Relaxed surfaces of PtCo3Ni4 (Pmmm)

Miller indices refer to the conventional cell with roughly a = 3.5 Å, b = 3.6 Å, c = 7.2 Å. A slab's termination, or an adsorbate's site, needn't be the most stable one. Unless it was free, the lattice is the bulk crystal's, which may come from another functional.

A (112) slab (18 Co, 24 Ni and 6 Pt atoms, net moment 55.8 μB), relaxed in r2SCAN:
48
Lattice="5.1186 0 0 -0.1206 8.6225 0 0 0 24.6058" pbc="T T F"
Pt 0.01 5.536 7.093
Ni 2.625 1.206 7.245
Co 1.287 3.303 7.181
Ni 3.895 3.289 7.155
Co 2.56 5.611 7.19
Ni 0.056 1.197 7.25
Ni 1.256 7.74 7.26
Co 3.785 7.719 7.268
Ni 1.366 1.834 9.182
Co 3.913 1.852 9.179
Co 0.049 4.059 9.18
Pt 2.616 4.062 9.201
Co 1.29 6.257 9.221
Ni 3.874 6.253 9.248
Ni 0 8.356 9.246
Ni 2.547 8.353 9.253
Ni 3.994 0.325 11.239
Co 1.428 0.337 11.257
Pt 0.117 2.547 11.268
Co 2.677 2.544 11.265
Co 3.921 4.747 11.305
Ni 1.367 4.765 11.305
Ni 0.071 6.854 11.273
Ni 2.626 6.852 11.273
Co 0.183 1.035 13.341
Pt 2.744 1.032 13.338
Co 1.432 3.241 13.349
Ni 0.114 5.349 13.332
Ni 2.669 5.348 13.333
Ni 1.374 7.436 13.301
Co 3.938 7.455 13.3
Ni 3.986 3.254 13.367
Ni 1.495 1.745 15.423
Co 4.066 1.727 15.427
Ni 0.193 3.848 15.353
Ni 2.741 3.846 15.36
Co 1.451 5.945 15.385
Ni 3.984 5.949 15.358
Pt 0.124 8.139 15.405
Co 2.691 8.143 15.426
Ni 1.484 4.462 17.346
Co 4.074 4.482 17.338
Co 1.574 0.276 17.425
Ni 0.236 2.373 17.361
Ni 2.805 2.382 17.356
Co 0.18 6.591 17.416
Ni 4.085 0.29 17.451
Pt 2.73 6.665 17.513

A (001) slab (6 Co, 8 Ni and 2 Pt atoms, net moment 18.9 μB), relaxed in r2SCAN with the first 8 atoms held:
16
Lattice="3.5765 0 0 0 3.6618 0 0 0 26.3027" pbc="T T F"
Ni 1.788 0 10.443
Co 0 1.831 10.456
Pt 0 0 12.253
Co 1.788 1.831 12.253
Co 0 1.831 14.05
Ni 1.788 0 14.063
Ni 0 0 15.723
Ni 1.788 1.831 15.723
Co 0 1.831 7.115
Ni 1.788 0 7.168
Ni 0 0 8.768
Ni 1.788 1.831 8.759
Ni 1.788 0 17.406
Co 0 1.831 17.415
Co 1.788 1.831 19.114
Pt 0 0 19.201
